Relaxed point defects in LaY2Pd (Pnma)

Each is one defect in a periodic cell, named by the atoms that it adds and removes. Nearby atoms may have rearranged, and its site needn't be the most stable one. Unless it was free, the lattice is the bulk crystal's, which may come from another functional.

One interstitial H atom (HLa4Pd4Y8, net moment 2.6 μB), relaxed in r2SCAN with the lattice free:
17
Lattice="0.012 0.0462 6.5432 7.1805 0.0053 0.0128 0.007 10.2305 0.0626" pbc="T T T"
Pd 4.465 7.751 0.555
La 0.253 2.527 0.881
Y 2.415 5.787 1.089
Y 2.363 9.582 1.186
Y 5.991 5.771 2.123
Y 5.983 9.576 2.177
La 3.855 2.554 2.354
Pd 0.864 7.638 2.803
Pd 6.37 2.609 3.737
La 3.366 7.644 4.218
Y 1.246 0.674 4.378
Y 1.304 4.464 4.438
Y 4.859 0.675 5.364
Y 4.796 4.48 5.391
H 2.864 5.658 5.437
La 6.925 7.733 5.651
Pd 2.778 2.451 6.084
